Relaxed point defects in Bi2Te3 (C2/m)

Each is one defect in a periodic cell, named by the atoms that it adds and removes. Nearby atoms may have rearranged, and its site needn't be the most stable one. Unless it was free, the lattice is the bulk crystal's, which may come from another functional.

One interstitial H atom (Bi20HTe30, charge -1), relaxed in r2SCAN+rVV10:
51
Lattice="-0.7337 0 10.1988 7.867 -10.8057 -0.0451 7.867 10.8057 -0.0451" pbc="T T T"
Te 10.684 6.513 1.202
Te 6.684 -8.638 1.406
Te 10.538 -6.461 1.428
Te 6.773 -4.305 1.441
Te 10.539 -2.149 1.423
Te 2.631 0.004 1.425
Te 6.675 0.032 1.396
Te 10.497 2.2 1.369
Te 6.661 4.422 1.565
Te 6.665 8.6 1.569
Bi 4.138 -2.199 2.928
Bi 7.996 2.184 2.943
Bi 11.995 4.404 2.876
Bi 8.056 -6.485 2.963
Bi 8.057 -2.121 2.955
Bi 0.134 0.017 3.006
Bi 11.859 0.052 3.058
Bi 3.995 2.149 3.108
Bi 8.208 6.503 3.104
Bi 11.927 -4.303 3.17
Te 9.836 4.33 4.843
Te 1.976 -2.132 4.893
Te 9.635 -4.3 4.999
Te 9.656 0.043 4.974
Te 1.797 2.161 5.033
Te 5.37 -4.304 5.101
Te 5.348 0.041 5.126
Te 13.207 2.161 5.07
H 7.498 6.505 5.054
Te 13.028 -2.13 5.209
Te 5.166 4.331 5.258
Bi 3.078 -4.309 6.93
Bi 3.142 0.042 7.04
Bi 11.009 2.143 6.995
Bi 6.799 6.506 6.991
Bi 6.945 -6.483 7.143
Bi 6.951 -2.116 7.143
Bi 14.868 0.019 7.101
Bi 10.868 -2.205 7.174
Bi 7.007 2.187 7.153
Bi 3.008 4.396 7.227
Te 8.339 4.42 8.535
Te 8.344 8.596 8.528
Te 8.322 -8.639 8.697
Te 4.462 -6.465 8.676
Te 8.23 -4.305 8.662
Te 4.47 -2.155 8.675
Te 8.328 0.033 8.703
Te 12.37 0 8.68
Te 4.505 2.192 8.728
Te 4.325 6.507 8.894

One interstitial H atom (Bi20HTe30, atomic moments summing to 0.6 μB), relaxed in r2SCAN+rVV10:
51
Lattice="-0.7337 0 10.1988 7.867 -10.8057 -0.0451 7.867 10.8057 -0.0451" pbc="T T T"
H 7.818 -0.005 -0.01
Te 6.65 -8.646 1.354
Te 10.482 -6.477 1.382
Te 6.656 -4.298 1.41
Te 10.455 -2.129 1.436
Te 10.452 2.122 1.437
Te 6.655 4.296 1.409
Te 10.48 6.47 1.38
Te 6.65 8.645 1.353
Te 2.609 -0.002 1.464
Te 6.667 -0.001 1.503
Bi 7.959 -6.496 2.898
Bi 7.959 6.491 2.898
Bi 11.872 -4.298 3.004
Bi 0.075 -0.003 2.969
Bi 11.871 4.291 3.004
Bi 3.971 -2.185 3.121
Bi 7.981 -2.241 3.077
Bi 11.888 -0.003 3.085
Bi 3.97 2.178 3.125
Bi 7.978 2.238 3.077
Te 9.671 -4.336 4.925
Te 9.67 4.328 4.924
Te 1.749 -2.182 5.012
Te 9.652 -0.005 4.99
Te 1.748 2.172 5.016
Te 13.203 -2.184 5.077
Te 5.302 -0.005 5.102
Te 13.2 2.174 5.078
Te 5.282 -4.33 5.165
Te 5.282 4.32 5.167
Bi 6.979 -2.223 7.036
Bi 10.982 -2.185 6.97
Bi 3.055 -0.008 7.001
Bi 6.977 2.209 7.04
Bi 10.98 2.176 6.972
Bi 3.092 -4.297 7.093
Bi 14.884 -0.004 7.111
Bi 3.091 4.285 7.096
Bi 7.006 -6.49 7.181
Bi 7.006 6.479 7.182
Te 8.293 -0.009 8.609
Te 12.351 -0.005 8.62
Te 8.299 -8.65 8.733
Te 4.487 -6.478 8.702
Te 8.304 -4.298 8.682
Te 4.493 -2.128 8.662
Te 4.493 2.113 8.663
Te 8.304 4.282 8.682
Te 4.486 6.468 8.703
Te 8.3 8.637 8.732

One interstitial H atom (Bi40HTe60, charge +1), loosely relaxed in r2SCAN+rVV10:
101
Lattice="-15.734 0 0.0903 -7.1333 10.8057 -10.1537 -7.1333 -10.8057 -10.1537" pbc="T T T"
H -22.172 0 -20.19
Te -27.375 -0.003 -18.821
Te -23.36 0.011 -18.708
Bi -14.14 0.007 -17.356
Bi -21.952 -2.237 -17.196
Bi -21.95 2.253 -17.197
Bi -26.041 -2.203 -17.092
Bi -18.119 -0.006 -17.123
Bi -26.042 2.193 -17.087
Te -20.351 -4.338 -15.216
Te -12.517 -2.172 -15.248
Te -20.351 -0.001 -15.187
Te -12.52 2.168 -15.245
Te -20.347 4.334 -15.214
Te -24.65 -4.326 -15.094
Te -16.778 -2.166 -15.127
Te -24.645 0.001 -15.094
Te -16.779 2.168 -15.127
Te -24.648 4.327 -15.092
Bi -19.002 -6.491 -13.175
Bi -11.14 -4.319 -13.241
Bi -19.006 -2.157 -13.178
Bi -11.144 0.002 -13.241
Bi -19.005 2.171 -13.177
Bi -11.14 4.327 -13.242
Bi -19.004 6.504 -13.174
Bi -15.139 -4.319 -13.057
Bi -15.154 -0.002 -13.058
Bi -15.138 4.308 -13.053
Bi -23.002 -6.486 -13.01
Bi -23.011 -2.164 -13.01
Bi -23.011 2.151 -13.01
Bi -23.005 6.474 -13.009
Te -17.623 -8.657 -11.491
Te -21.652 -8.648 -11.457
Te -13.795 -6.491 -11.516
Te -9.764 -6.474 -11.523
Te -21.654 -4.325 -11.459
Te -17.628 -4.327 -11.47
Te -13.783 -2.154 -11.515
Te -9.772 -2.156 -11.528
Te -21.662 -0.004 -11.455
Te -17.641 0.004 -11.467
Te -13.789 2.15 -11.502
Te -9.773 2.163 -11.529
Te -21.656 4.317 -11.459
Te -17.63 4.336 -11.469
Te -13.797 6.485 -11.514
Te -9.765 6.483 -11.523
Te -21.652 8.638 -11.458
Te -17.627 8.665 -11.488
Te -8.356 -8.637 -8.75
Te -8.357 8.647 -8.752
Te -12.377 -8.656 -8.691
Te -20.245 -6.478 -8.688
Te -16.198 -6.483 -8.675
Te -12.365 -4.331 -8.722
Te -8.354 -4.316 -8.747
Te -20.235 -2.163 -8.681
Te -16.208 -2.149 -8.703
Te -12.362 -0.005 -8.725
Te -8.35 0.005 -8.749
Te -20.238 2.157 -8.681
Te -16.216 2.152 -8.692
Te -12.367 4.322 -8.721
Te -8.355 4.326 -8.748
Te -20.247 6.47 -8.688
Te -16.199 6.489 -8.672
Te -12.38 8.647 -8.687
Bi -7.003 -6.472 -7.199
Bi -6.997 -2.151 -7.197
Bi -6.998 2.165 -7.197
Bi -7.006 6.486 -7.2
Bi -14.861 -4.299 -7.146
Bi -14.851 0.002 -7.141
Bi -14.86 4.308 -7.142
Bi -10.986 -6.489 -7.011
Bi -18.866 -4.324 -6.966
Bi -10.993 -2.166 -7.012
Bi -18.864 -0.001 -6.969
Bi -10.993 2.152 -7.013
Bi -18.866 4.317 -6.966
Bi -10.988 6.475 -7.008
Te -5.359 -4.326 -5.118
Te -13.222 -2.167 -5.066
Te -5.361 -0.001 -5.118
Te -13.222 2.164 -5.065
Te -5.359 4.326 -5.116
Te -9.649 -4.325 -4.976
Te -17.49 -2.166 -4.963
Te -9.646 0.002 -4.998
Te -17.494 2.17 -4.96
Te -9.646 4.328 -4.975
Bi -3.972 -2.184 -3.121
Bi -11.885 0.005 -3.071
Bi -3.975 2.195 -3.117
Bi -8.039 -2.227 -2.966
Bi -8.035 2.213 -2.966
Bi -15.87 -0.007 -2.854
Te -6.637 -0.009 -1.456
Te -2.635 0.004 -1.388

One Bi vacancy (Bi23Te36, net moment 1 μB), relaxed in r2SCAN+rVV10:
59
Lattice="0 12.9669 0 -7.1333 -6.4834 -10.1537 -8.6007 19.4503 10.244" pbc="T T T"
Te -8.267 7.372 -8.773
Te -8.289 -1.165 -8.715
Te -6.966 5.199 -7.409
Bi -6.942 9.571 -7.072
Bi -6.87 0.911 -6.968
Te -5.649 -1.077 -5.144
Te -5.548 3.242 -5.071
Te -9.474 5.325 -5.13
Te -9.551 9.677 -5.06
Te -9.496 14.018 -5.096
Te -5.494 7.558 -5.006
Bi -4.127 1.073 -3.052
Bi -8.092 3.19 -3.091
Bi -4.146 5.32 -3.068
Bi -8.104 7.487 -3.116
Bi -4.156 9.564 -3.068
Bi -8.141 11.856 -3.051
Bi -12.018 14.001 -3.072
Bi -11.941 18.319 -3.125
Bi -12.06 9.677 -3.032
Te -2.74 3.191 -1.409
Te -6.746 5.355 -1.409
Te -10.652 7.514 -1.398
Te -2.748 7.535 -1.365
Te -6.753 9.677 -1.426
Te -2.761 11.86 -1.391
Te -6.746 14.009 -1.402
Te -10.66 16.166 -1.395
Te -10.712 11.846 -1.341
Te -5.171 7.506 1.398
Te -9.091 9.675 1.448
Te -5.168 11.83 1.401
Te -9.099 14.001 1.448
Te -5.132 16.145 1.412
Te -9.07 18.317 1.428
Te -13.002 16.157 1.48
Te -12.979 20.465 1.5
Te -13.086 24.816 1.453
Bi -3.73 9.659 2.922
Bi -7.727 11.834 3.094
Bi -3.771 13.942 3.119
Bi -7.678 16.151 3.105
Bi -11.572 18.304 3.132
Bi -3.771 18.304 3.094
Bi -7.699 20.48 3.114
Bi -11.646 14.005 3.183
Bi -11.632 22.616 3.194
Te -6.236 22.642 5.041
Te -6.278 14.009 5.09
Te -10.23 16.178 5.144
Te -6.296 18.318 5.097
Te -10.255 20.51 5.125
Te -10.245 24.822 5.149
Bi -8.72 22.67 7.071
Bi -8.86 18.317 7.181
Bi -8.817 26.967 7.157
Te -7.426 20.521 8.78
Te -7.411 24.822 8.769
Te -7.536 29.138 8.861

One interstitial O atom (Bi20OTe30, charge -2), loosely relaxed in r2SCAN+rVV10:
51
Lattice="-0.7337 0 10.1988 7.867 -10.8057 -0.0451 7.867 10.8057 -0.0451" pbc="T T T"
Te 10.865 6.488 1.046
Te 10.46 2.183 1.331
Te 2.586 0 1.384
Te 6.6 4.326 1.437
Te 6.6 8.626 1.446
Te 6.665 -8.561 1.483
Te 10.618 -6.362 1.526
Te 6.804 -4.322 1.535
Te 10.633 -2.262 1.529
Te 6.663 -0.094 1.485
Bi 8.226 6.469 2.838
Bi 4.099 -2.205 2.915
Bi 7.975 2.158 2.925
Bi 11.975 4.394 2.878
Bi 8.142 -6.48 3.036
Bi 8.154 -2.179 3.041
Bi 0.103 -0.014 2.98
Bi 11.819 0.042 2.987
Bi 3.959 2.159 3.038
Bi 4.706 6.515 3.569
O 6.823 6.484 4.468
Te 1.859 -2.187 4.833
Te 9.731 4.341 4.785
Te 5.273 -4.322 5.048
Te 9.84 -4.32 5.049
Te 9.633 0.08 4.954
Te 1.764 2.085 5.001
Te 5.307 -0.036 5.14
Te 13.183 2.2 5.108
Te 12.962 -1.906 5.36
Te 5.11 4.081 5.378
Bi 6.827 6.507 6.794
Bi 3.016 -4.34 6.899
Bi 3.088 -0.04 7.022
Bi 10.969 2.163 6.994
Bi 6.944 -6.483 7.122
Bi 6.941 -2.135 7.119
Bi 10.747 -2.258 7.238
Bi 14.813 0.055 7.224
Bi 6.941 2.126 7.251
Bi 2.895 4.337 7.26
Te 4.452 -6.434 8.642
Te 4.447 -2.221 8.633
Te 8.267 4.386 8.562
Te 8.274 8.597 8.582
Te 8.216 -4.304 8.73
Te 8.281 -8.552 8.771
Te 8.286 -0.069 8.758
Te 12.271 0.064 8.755
Te 4.401 2.073 8.787
Te 4.455 6.455 8.752

One interstitial O atom (Bi20OTe30), loosely relaxed in r2SCAN+rVV10:
51
Lattice="-0.7337 0 10.1988 7.867 -10.8057 -0.0451 7.867 10.8057 -0.0451" pbc="T T T"
Te 10.733 -6.581 1.128
Te 10.725 -2.065 1.131
Te 6.791 -4.324 1.234
Te 6.743 -8.492 1.415
Te 6.743 -0.153 1.416
Te 2.664 0.081 1.437
Te 10.538 2.089 1.383
Te 6.747 4.288 1.4
Te 10.543 6.487 1.352
Te 6.742 8.673 1.401
Bi 8.321 -6.316 2.774
Bi 11.834 -4.322 2.795
Bi 8.311 -2.328 2.775
Bi 0.142 0.067 2.948
Bi 8.021 2.088 2.902
Bi 8.049 6.477 2.91
Bi 4.051 -2.111 3.026
Bi 11.93 4.284 2.974
Bi 11.946 -0.037 3.102
Bi 4.079 2.205 3.158
O 9.829 -4.333 3.636
Te 1.816 -2.115 4.928
Te 9.697 -0.093 4.939
Te 9.691 4.276 4.875
Te 1.825 2.257 4.991
Te 5.225 -4.323 5.105
Te 13.045 -2.263 5.124
Te 5.275 0.011 5.132
Te 13.151 2.151 5.083
Te 5.17 4.426 5.175
Te 9.233 -4.322 5.766
Bi 2.95 -4.327 6.949
Bi 6.816 -2.139 7.049
Bi 3.047 0.01 7.032
Bi 10.917 2.136 6.977
Bi 6.805 -6.498 7.056
Bi 14.824 -0.018 7.064
Bi 6.953 2.19 7.105
Bi 10.961 -2.079 7.158
Bi 3.082 4.23 7.206
Bi 6.898 6.49 7.229
Te 8.284 -8.616 8.559
Te 8.156 -4.322 8.617
Te 8.29 -0.021 8.554
Te 4.333 -6.475 8.655
Te 4.343 -2.178 8.654
Te 12.42 0.118 8.736
Te 8.326 4.3 8.658
Te 8.327 8.672 8.662
Te 4.553 2.039 8.781
Te 4.455 6.481 8.825

One interstitial O atom (Bi20OTe30, charge -1, atomic moments summing to 0.6 μB), loosely relaxed in r2SCAN+rVV10:
51
Lattice="-0.7337 0 10.1988 7.867 -10.8057 -0.0451 7.867 10.8057 -0.0451" pbc="T T T"
Te 3.108 -4.312 1.109
Te 7.042 -4.32 1.267
Te 10.435 2.187 1.331
Te 2.568 -0.004 1.385
Te 6.667 -8.567 1.467
Te 10.644 -6.358 1.535
Te 10.658 -2.266 1.533
Te 6.67 -0.098 1.467
Te 6.559 4.357 1.462
Te 6.564 8.601 1.473
Bi 8.258 6.467 2.818
Bi 4.099 -2.165 2.949
Bi 7.943 2.155 2.917
Bi 11.968 4.359 2.903
Bi 8.161 -6.504 3.015
Bi 8.182 -2.16 3.026
Bi 0.078 -0.015 2.973
Bi 11.807 0.051 2.978
Bi 3.95 2.155 3.028
Bi 4.712 6.519 3.561
O 6.846 6.5 4.449
Te 1.85 -2.174 4.84
Te 9.722 4.33 4.791
Te 9.605 0.067 4.922
Te 5.345 -4.321 5.001
Te 1.745 2.106 4.973
Te 9.784 -4.321 5.098
Te 13.2 2.193 5.149
Te 5.335 -0.027 5.181
Te 12.947 -1.908 5.365
Te 5.109 4.089 5.376
Bi 3.02 -4.339 6.831
Bi 6.788 6.502 6.796
Bi 3.09 -0.029 7.045
Bi 10.969 2.143 7.027
Bi 6.892 -6.547 7.137
Bi 6.892 -2.075 7.135
Bi 10.755 -2.241 7.247
Bi 14.833 0.024 7.24
Bi 6.967 2.156 7.263
Bi 2.907 4.313 7.26
Te 8.31 4.433 8.536
Te 4.403 -6.434 8.64
Te 4.402 -2.219 8.636
Te 8.309 8.549 8.552
Te 8.271 -8.575 8.796
Te 8.266 -0.044 8.788
Te 12.285 0.052 8.768
Te 4.421 2.08 8.793
Te 4.408 6.452 8.783
Te 8.05 -4.311 8.861

One interstitial P atom (Bi20PTe30, charge -3), relaxed in r2SCAN+rVV10:
51
Lattice="-0.7337 0 10.1988 7.867 -10.8057 -0.0451 7.867 10.8057 -0.0451" pbc="T T T"
Te 7.587 -0.25 0.545
Te 7.656 8.448 0.452
Te 3.039 0.694 0.697
Te 11.996 -1.981 1.162
Te 6.287 3.42 1.215
Te 10.3 6.444 1.242
Te 10.72 2.125 1.43
Bi 5.056 -1.454 1.595
Te 6.683 -8.735 1.652
Te 10.17 -5.96 1.704
Bi 9.065 -2.533 1.87
Bi 0.765 -0.266 2.407
Bi 7.292 6.278 2.607
Te 6.468 -3.922 2.938
Bi 8.076 1.647 2.915
Bi 4.048 2.633 3
Bi 12.195 0.28 3.2
Bi 11.601 4.604 3.218
Bi 7.853 -6.633 3.388
Bi 12.152 -3.986 3.538
Te 2.395 -2.263 4.114
Te 5.59 0.086 4.249
Te 9.533 -0.908 4.278
P 7.787 8.378 4.331
Te 8.992 4.328 4.595
Te 1.479 1.892 4.977
Te 5.116 4.423 5.35
Te 12.345 2.457 5.666
Te 9.187 -4.488 5.759
Te 4.376 -4.412 5.853
Te 12.593 -2.126 5.932
Bi 3.145 -0.3 6.374
Bi 6.779 -2.403 6.567
Bi 7.219 7.327 6.688
Bi 7.051 2.342 6.752
Bi 6.915 -9.898 7.077
Bi 6.577 -6.066 7.286
Bi 2.849 3.813 7.325
Te 8.75 -0.123 7.546
Te 0.871 -1.286 8.104
Bi 10.34 -3.049 8.165
Bi 10.903 2.078 8.313
Te 4.648 1.614 8.406
Bi 10.459 6.251 8.468
Te 4.424 -2.058 8.594
Te 8.064 4.131 8.8
Te 8.227 -8.055 8.995
Te 12.831 -0.036 9.026
Te 7.526 -3.844 9.121
Te 4.097 5.639 9.35
Te 4.611 -6.379 9.631

One interstitial P atom (Bi20PTe30, charge -1), relaxed in r2SCAN+rVV10:
51
Lattice="-0.7337 0 10.1988 7.867 -10.8057 -0.0451 7.867 10.8057 -0.0451" pbc="T T T"
Te 7.367 8.651 0.67
Te 10.368 -6.894 1.027
Te 10.412 -1.83 0.978
Te 6.591 -4.413 1.424
Te 6.632 -0.045 1.437
Te 6.543 -8.654 1.535
Te 2.823 0.136 1.52
Te 10.513 2.061 1.55
Te 6.694 4.327 1.654
Te 9.986 6.549 1.773
Bi 11.917 -4.251 1.904
Bi 0.124 -0.1 2.705
Bi 8.162 -2.322 2.819
Bi 8.217 -6.411 2.932
P 6.053 8.243 2.855
Bi 3.976 -2.175 3.036
Bi 11.794 4.383 3.042
Bi 7.989 1.956 3.064
Bi 4.132 2.314 3.184
Bi 11.867 -0.113 3.302
Bi 7.653 6.234 3.692
Te 10.16 -4.312 4.331
Te 1.816 2.182 5.025
Te 5.406 -4.328 5.119
Te 1.874 -2.095 5.078
Te 9.5 -0.137 5.067
Te 5.333 0.036 5.112
Te 13.103 2.115 5.053
Te 9.757 4.164 5.153
Te 5.246 4.425 5.345
Te 12.883 -2.194 5.514
Bi 14.785 -0.025 6.812
Bi 3.173 -4.348 6.992
Bi 3.148 -0.055 7.057
Bi 10.992 2.055 7.103
Bi 6.933 2.317 7.064
Bi 6.982 -6.47 7.174
Bi 7.043 -2.082 7.195
Bi 2.937 4.137 7.161
Bi 6.983 6.415 7.305
Bi 10.948 -2.013 7.695
Te 8.507 8.718 8.453
Te 8.287 -8.677 8.646
Te 4.481 -6.528 8.708
Te 8.269 -4.324 8.708
Te 4.529 -2.171 8.703
Te 8.174 0.124 8.791
Te 4.519 2.201 8.765
Te 8.342 4.294 8.81
Te 12.663 0.082 8.897
Te 4.457 6.415 8.906

One interstitial P atom (Bi20PTe30, charge -2, atomic moments summing to 0.7 μB), relaxed in r2SCAN+rVV10:
51
Lattice="-0.7337 0 10.1988 7.867 -10.8057 -0.0451 7.867 10.8057 -0.0451" pbc="T T T"
Te 6.626 -8.677 1.447
Te 6.699 -4.243 1.41
Te 6.64 0.086 1.417
Te 10.489 2.136 1.365
Te 6.434 4.337 1.352
Te 10.408 6.474 1.374
Te 6.682 8.803 1.446
Te 10.471 -2.055 1.471
Te 2.678 0.012 1.503
Te 10.164 -6.789 1.576
Bi 11.706 -4.517 2.748
Bi 8.007 2.232 2.92
Bi 7.826 6.501 2.876
Bi 7.992 -2.106 3.031
Bi 11.814 4.279 2.955
Bi 4.05 -2.269 3.08
Bi 12.02 -0.019 3.121
Bi 0.221 0.138 3.11
Bi 7.673 -6.403 3.172
Bi 4.19 2.014 3.212
Te 9.543 -4.308 4.872
Te 9.684 4.387 4.926
Te 1.822 -2.192 4.963
Te 9.689 0.109 4.959
Te 5.306 -4.31 5.148
Te 13.062 -2.211 5.058
Te 1.911 2.261 5.063
Te 13.193 2.265 5.125
Te 5.295 -0.071 5.183
Te 5.374 4.348 5.265
Bi 7.272 6.362 6.814
Bi 10.779 -2.049 6.927
Bi 14.737 -0.085 6.981
Bi 2.924 0.071 7.01
Bi 10.964 2.339 7.01
Bi 3.153 -4.221 7.106
Bi 6.99 2.109 7.115
Bi 6.928 -2.199 7.226
Bi 7.202 -6.39 7.251
Bi 3.259 4.5 7.468
Te 8.314 -8.739 8.643
Te 12.278 0.046 8.58
Te 4.815 6.839 8.575
Te 8.325 8.682 8.581
Te 4.605 -6.395 8.709
Te 8.34 -0.047 8.709
Te 4.521 2.076 8.706
Te 8.304 4.293 8.662
Te 8.628 -4.264 8.835
Te 4.437 -2.086 8.756
P 11.007 -5.321 10.109

One interstitial F atom (Bi20FTe30, charge -1), loosely relaxed in r2SCAN+rVV10:
51
Lattice="-0.7337 0 10.1988 7.867 -10.8057 -0.0451 7.867 10.8057 -0.0451" pbc="T T T"
Te 10.866 6.487 1.083
Te 6.684 -8.582 1.447
Te 6.683 -0.064 1.444
Te 2.636 0.026 1.411
Te 10.51 2.143 1.358
Te 6.616 4.327 1.448
Te 10.631 -6.402 1.505
Te 6.801 -4.323 1.5
Te 10.628 -2.237 1.505
Te 6.616 8.64 1.452
Bi 8.285 6.479 2.69
Bi 8 2.173 2.909
Bi 11.994 4.354 2.92
Bi 8.124 -6.481 3.005
Bi 4.118 -2.181 2.967
Bi 8.121 -2.167 3.006
Bi 0.128 -0.015 2.964
Bi 11.869 0.027 3.083
Bi 4.004 2.144 3.132
Bi 12.145 -4.315 3.347
F 6.945 6.475 4.519
Te 1.856 -2.194 4.835
Te 9.729 4.355 4.782
Te 9.725 -4.321 5.048
Te 9.638 0.043 4.983
Te 1.772 2.119 5.029
Te 5.281 -4.323 5.091
Te 5.326 -0.033 5.123
Te 13.196 2.193 5.081
Te 13.013 -2.04 5.31
Te 5.147 4.205 5.351
Bi 2.992 -4.328 6.923
Bi 10.959 2.202 6.946
Bi 3.089 -0.05 6.989
Bi 6.786 6.489 7.097
Bi 6.921 -6.479 7.158
Bi 6.924 -2.158 7.156
Bi 10.794 -2.132 7.175
Bi 14.825 0.029 7.178
Bi 6.957 2.141 7.212
Bi 2.93 4.282 7.218
Te 8.302 4.349 8.609
Te 8.303 8.62 8.615
Te 8.276 -8.592 8.746
Te 4.414 -6.444 8.655
Te 8.213 -4.32 8.718
Te 4.415 -2.205 8.651
Te 8.275 -0.046 8.742
Te 12.288 0.082 8.707
Te 4.424 2.072 8.747
Te 4.357 6.481 8.81

One interstitial F atom (Bi20FTe30, charge +1), loosely relaxed in r2SCAN+rVV10:
51
Lattice="-0.7337 0 10.1988 7.867 -10.8057 -0.0451 7.867 10.8057 -0.0451" pbc="T T T"
Te 7.085 -4.298 1.09
Te 3.047 -4.297 1.235
Te 10.509 2.19 1.329
Te 6.707 -8.617 1.357
Te 2.642 0.015 1.372
Te 6.709 0.007 1.358
Te 10.64 -6.437 1.451
Te 10.648 -2.157 1.45
Te 6.636 4.457 1.53
Te 6.634 8.539 1.538
Bi 8.171 -6.584 2.944
Bi 8.178 -2.026 2.948
Bi 0.112 -0.017 2.917
Bi 7.977 2.21 2.874
Bi 12.051 4.303 2.927
Bi 8.391 6.494 2.885
Bi 4.18 -2.087 2.98
Bi 11.866 0.068 3.032
Bi 3.999 2.148 3.072
Bi 12.031 -4.295 3.33
Te 1.957 -2.079 4.846
Te 9.834 4.275 4.797
Te 9.617 0.034 4.903
Te 1.746 2.167 4.936
Te 5.402 -4.301 5.016
Te 9.601 -4.3 5.079
F 7.523 6.523 5.081
Te 5.384 0.033 5.199
Te 13.264 2.168 5.161
Te 13.049 -2.085 5.259
Te 5.183 4.284 5.293
Bi 2.967 -4.308 6.762
Bi 11.013 2.133 7.031
Bi 10.822 -2.101 7.122
Bi 3.132 0.055 7.067
Bi 6.827 -6.576 7.16
Bi 6.832 -2.023 7.156
Bi 14.897 -0.012 7.187
Bi 7.022 2.211 7.217
Bi 2.958 4.289 7.162
Bi 6.607 6.499 7.232
Te 4.356 -2.165 8.642
Te 8.373 4.452 8.557
Te 8.372 8.539 8.564
Te 8.297 -8.61 8.744
Te 4.356 -6.439 8.65
Te 8.296 0.012 8.739
Te 12.365 0.006 8.728
Te 4.494 2.186 8.768
Te 11.93 -4.309 8.872
Te 7.909 -4.299 9.023

One interstitial F atom (Bi20FTe30, atomic moments summing to 0.6 μB), relaxed in r2SCAN+rVV10:
51
Lattice="-0.7337 0 10.1988 7.867 -10.8057 -0.0451 7.867 10.8057 -0.0451" pbc="T T T"
Te 6.992 -4.299 1.238
Te 10.854 6.508 1.16
Te 10.53 2.17 1.346
Te 6.703 -8.621 1.38
Te 2.665 0.037 1.392
Te 6.703 0.009 1.381
Te 10.602 -6.421 1.462
Te 10.608 -2.173 1.459
Te 6.64 4.423 1.519
Te 6.635 8.582 1.525
Bi 4.184 -2.119 2.949
Bi 0.144 -0.012 2.941
Bi 8.009 2.205 2.892
Bi 12.054 4.332 2.895
Bi 8.34 6.5 2.884
Bi 8.112 -6.533 2.955
Bi 8.12 -2.078 2.957
Bi 11.88 0.037 3.058
Bi 4.015 2.177 3.099
Bi 12.007 -4.297 3.294
Te 1.973 -2.092 4.837
Te 9.846 4.288 4.787
Te 9.632 0.04 4.93
Te 5.371 -4.303 5.035
Te 1.764 2.166 4.969
Te 9.63 -4.304 5.062
Te 13.245 2.162 5.129
F 7.529 6.507 5.08
Te 5.366 0.041 5.172
Te 13.031 -2.101 5.265
Te 5.17 4.297 5.302
Bi 2.987 -4.308 6.797
Bi 3.119 0.028 7.044
Bi 10.995 2.163 7.002
Bi 6.888 -6.525 7.144
Bi 6.885 -2.074 7.144
Bi 10.819 -2.134 7.153
Bi 14.86 -0.008 7.162
Bi 6.994 2.208 7.204
Bi 2.959 4.322 7.194
Bi 6.66 6.504 7.235
Te 4.396 -6.426 8.635
Te 4.392 -2.185 8.634
Te 8.371 4.418 8.577
Te 8.369 8.584 8.581
Te 8.3 -8.616 8.716
Te 8.301 0.011 8.717
Te 12.34 0.026 8.71
Te 4.474 2.167 8.75
Te 8.005 -4.299 8.866
Te 4.13 6.499 8.952

One interstitial Mg atom (Bi20MgTe30, charge +2), relaxed in r2SCAN+rVV10:
51
Lattice="-0.7337 0 10.1988 7.867 -10.8057 -0.0451 7.867 10.8057 -0.0451" pbc="T T T"
Mg 7.89 -2.163 -0.037
Te 6.681 8.645 1.311
Te 6.64 -8.624 1.38
Te 10.477 -6.427 1.351
Te 2.627 -0.016 1.427
Te 10.476 2.109 1.352
Te 6.64 4.302 1.375
Te 10.494 6.502 1.38
Te 6.646 -4.167 1.607
Te 10.476 -2.157 1.58
Te 6.649 -0.148 1.603
Bi 8.005 -6.514 2.918
Bi 0.119 -0.016 2.934
Bi 8.004 2.191 2.919
Bi 7.984 6.493 2.885
Bi 3.942 2.199 3.031
Bi 11.811 4.287 2.985
Bi 11.988 -4.397 3.072
Bi 11.993 0.081 3.068
Bi 3.966 -2.162 3.171
Bi 8.111 -2.159 3.379
Te 9.65 4.276 4.94
Te 9.791 -4.397 4.973
Te 1.735 -2.161 5.05
Te 9.796 0.077 4.969
Te 1.783 2.21 4.989
Te 5.212 -4.392 5.139
Te 13.272 -2.16 5.05
Te 5.215 0.067 5.138
Te 13.225 2.216 5.115
Te 5.358 4.268 5.161
Bi 6.879 -2.165 6.753
Bi 11.04 -2.162 6.93
Bi 3.013 -4.392 7.041
Bi 3.015 0.064 7.037
Bi 11.061 2.207 7.07
Bi 3.196 4.276 7.118
Bi 6.997 -6.511 7.191
Bi 14.882 -0.009 7.163
Bi 6.996 2.188 7.191
Bi 7.016 6.498 7.205
Te 8.366 -4.179 8.505
Te 8.365 -0.152 8.501
Te 4.517 -2.163 8.558
Te 8.365 -8.626 8.723
Te 12.375 -0.013 8.672
Te 8.364 4.304 8.721
Te 4.51 6.496 8.718
Te 4.527 -6.424 8.761
Te 4.527 2.098 8.761
Te 8.321 8.645 8.787

One interstitial Mg atom (Bi20MgTe30), relaxed in r2SCAN+rVV10:
51
Lattice="-0.7337 0 10.1988 7.867 -10.8057 -0.0451 7.867 10.8057 -0.0451" pbc="T T T"
Mg 7.872 -2.161 -0.045
Te 10.667 -2.158 1.208
Te 10.487 -6.416 1.342
Te 10.484 2.1 1.344
Te 6.667 -8.601 1.381
Te 2.647 0.02 1.437
Te 6.668 4.283 1.379
Te 10.508 6.47 1.395
Te 6.749 8.651 1.42
Te 6.66 -4.124 1.717
Te 6.659 -0.195 1.716
Bi 8.02 -6.505 2.938
Bi 11.999 -4.241 2.855
Bi 12.001 -0.072 2.854
Bi 8.017 2.182 2.94
Bi 8.036 6.468 2.938
Bi 0.176 0.016 2.984
Bi 11.822 4.253 3.009
Bi 3.957 2.236 3.053
Bi 3.984 -2.159 3.182
Bi 8.151 -2.161 3.604
Te 9.903 -4.354 4.886
Te 9.904 0.032 4.887
Te 1.705 -2.16 5.025
Te 1.781 2.219 4.997
Te 9.645 4.266 4.953
Te 13.301 -2.162 5.079
Te 13.224 2.218 5.109
Te 5.101 -4.355 5.219
Te 5.102 0.031 5.221
Te 5.357 4.264 5.158
Bi 6.855 -2.162 6.504
Bi 11.022 -2.163 6.922
Bi 14.836 0.016 7.121
Bi 11.047 2.229 7.052
Bi 3.18 4.246 7.102
Bi 6.984 -6.503 7.167
Bi 6.985 2.183 7.17
Bi 6.962 6.467 7.168
Bi 3.005 -4.25 7.252
Bi 3.006 -0.083 7.252
Te 8.346 -4.128 8.391
Te 8.347 -0.199 8.388
Te 8.335 -8.604 8.726
Te 12.364 0.013 8.665
Te 8.337 4.281 8.729
Te 4.491 6.465 8.714
Te 8.257 8.641 8.685
Te 4.517 -6.423 8.763
Te 4.517 2.093 8.765
Te 4.339 -2.166 8.899
